Relaxed crystal structures

Ni6Zn5Al (P2/m), relaxed in r2SCAN:
{"group": "P2/m", "cell": {"a": 4.186, "b": 5.376, "c": 6.259, "beta": 99.07}, "sites": [["Ni", "2i", 0, 0.2524, 0], ["Ni", "4o", 0.34, 0.2507, 0.6693], ["Zn", "1d", 0.5, 0, 0], ["Zn", "2m", 0.1619, 0, 0.3338], ["Zn", "2n", 0.1619, 0.5, 0.3358], ["Al", "1e", 0.5, 0.5, 0]]}

Co2ZnAl (Fm-3m), relaxed in r2SCAN:
{"group": "Fm-3m", "cell": {"a": 5.684}, "sites": [["Al", "4a", 0, 0, 0], ["Zn", "4b", 0.5, 0.5, 0.5], ["Co", "8c", 0.25, 0.25, 0.25]]}

FeNiAl2 (P4/mmm), relaxed in r2SCAN:
{"group": "P4/mmm", "cell": {"a": 4.057, "c": 2.89}, "sites": [["Fe", "1a", 0, 0, 0], ["Ni", "1c", 0.5, 0.5, 0], ["Al", "2e", 0, 0.5, 0.5]]}

FeNi3Al4 (Im-3m), relaxed in r2SCAN:
{"group": "Im-3m", "cell": {"a": 5.738}, "sites": [["Fe", "2a", 0, 0, 0], ["Ni", "6b", 0, 0.5, 0.5], ["Al", "8c", 0.25, 0.25, 0.25]]}

Ni7Zn (Fm-3m), relaxed in PBEsol:
{"group": "Fm-3m", "cell": {"a": 6.976}, "sites": [["Zn", "4a", 0, 0, 0], ["Ni", "4b", 0.5, 0.5, 0.5], ["Ni", "24d", 0, 0.25, 0.25]]}

Ni3Pd4Zn (P4/mmm), relaxed in PBEsol:
{"group": "P4/mmm", "cell": {"a": 5.407, "c": 3.524}, "sites": [["Zn", "1a", 0, 0, 0], ["Ni", "1c", 0.5, 0.5, 0], ["Ni", "2f", 0, 0.5, 0], ["Pd", "4k", 0.252, 0.252, 0.5]]}

Ni4Pd7Zn (P4/mmm), relaxed in r2SCAN:
{"group": "P4/mmm", "cell": {"a": 3.843, "c": 10.939}, "sites": [["Zn", "1a", 0, 0, 0], ["Pd", "1c", 0.5, 0.5, 0], ["Pd", "4i", 0, 0.5, 0.1806], ["Ni", "2g", 0, 0, 0.3391], ["Ni", "2h", 0.5, 0.5, 0.339], ["Pd", "2e", 0, 0.5, 0.5]]}

Ni2Pd5Zn (I4/mmm), relaxed in r2SCAN:
{"group": "I4/mmm", "cell": {"a": 3.856, "c": 14.786}, "sites": [["Zn", "2a", 0, 0, 0], ["Pd", "2b", 0, 0, 0.5], ["Pd", "8g", 0, 0.5, 0.1334], ["Ni", "4e", 0, 0, 0.2499]]}

Ni8Pt3Zn (P4/mmm), relaxed in PBEsol:
{"group": "P4/mmm", "cell": {"a": 3.613, "c": 10.876}, "sites": [["Pt", "1a", 0, 0, 0], ["Zn", "1c", 0.5, 0.5, 0], ["Ni", "4i", 0, 0.5, 0.1717], ["Pt", "2g", 0, 0, 0.3344], ["Ni", "2h", 0.5, 0.5, 0.3374], ["Ni", "2e", 0, 0.5, 0.5]]}

CoNi6Zn (Fm-3m), relaxed in PBEsol:
{"group": "Fm-3m", "cell": {"a": 6.977}, "sites": [["Zn", "4a", 0, 0, 0], ["Co", "4b", 0.5, 0.5, 0.5], ["Ni", "24d", 0, 0.25, 0.25]]}

Co6Ni5Zn (P4/mmm), relaxed in PBEsol:
{"group": "P4/mmm", "cell": {"a": 3.484, "c": 10.44}, "sites": [["Zn", "1a", 0, 0, 0], ["Ni", "1c", 0.5, 0.5, 0], ["Ni", "4i", 0, 0.5, 0.1726], ["Co", "2g", 0, 0, 0.3346], ["Co", "2h", 0.5, 0.5, 0.3366], ["Co", "2e", 0, 0.5, 0.5]]}

Co4Ni7Zn (P4/mmm), relaxed in r2SCAN:
{"group": "P4/mmm", "cell": {"a": 3.483, "c": 10.642}, "sites": [["Zn", "1a", 0, 0, 0], ["Ni", "1c", 0.5, 0.5, 0], ["Ni", "4i", 0, 0.5, 0.1706], ["Co", "2g", 0, 0, 0.332], ["Co", "2h", 0.5, 0.5, 0.334], ["Ni", "2e", 0, 0.5, 0.5]]}
